Relaxed crystal structures

K2FeBeH6 (P-3m1), relaxed in r2SCAN:
{"group": "P-3m1", "cell": {"a": 5.587, "c": 4.154}, "sites": [["K", "2d", "1/3", "2/3", 0.7397], ["Be", "1b", 0, 0, 0.5], ["Fe", "1a", 0, 0, 0], ["H", "6i", 0.1317, 0.8683, 0.231]]}

K2FeH6 (P-3m1), no spin, relaxed in r2SCAN:
{"group": "P-3m1", "cell": {"a": 5.718, "c": 3.624}, "sites": [["K", "2d", "1/3", "2/3", 0.6742], ["Fe", "1a", 0, 0, 0], ["H", "6i", 0.1453, 0.8547, 0.1623]]}

K2CoH7 (Imm2), relaxed in PBEsol:
{"group": "Imm2", "cell": {"a": 8.561, "b": 5.538, "c": 5.458}, "sites": [["K", "4c", 0.2548, 0, 0.54], ["Co", "2a", 0, 0, 0.0437], ["H", "4c", 0.1791, 0, 0.0388], ["H", "2a", 0, 0, 0.3103], ["H", "4d", 0, 0.2396, 0.1651], ["H", "4d", 0, 0.1729, 0.8317]]}

K2VH7 (P3m1), relaxed in PBEsol:
{"group": "P3m1", "cell": {"a": 5.377, "c": 5.75}, "sites": [["K", "1b", "1/3", "2/3", 0.66], ["K", "1c", "2/3", "1/3", 0.1186], ["V", "1a", 0, 0, 0.0299], ["H", "1a", 0, 0, 0.3327], ["H", "3d", 0.18, 0.82, 0.0386], ["H", "3d", 0.8855, 0.1145, 0.8077]]}
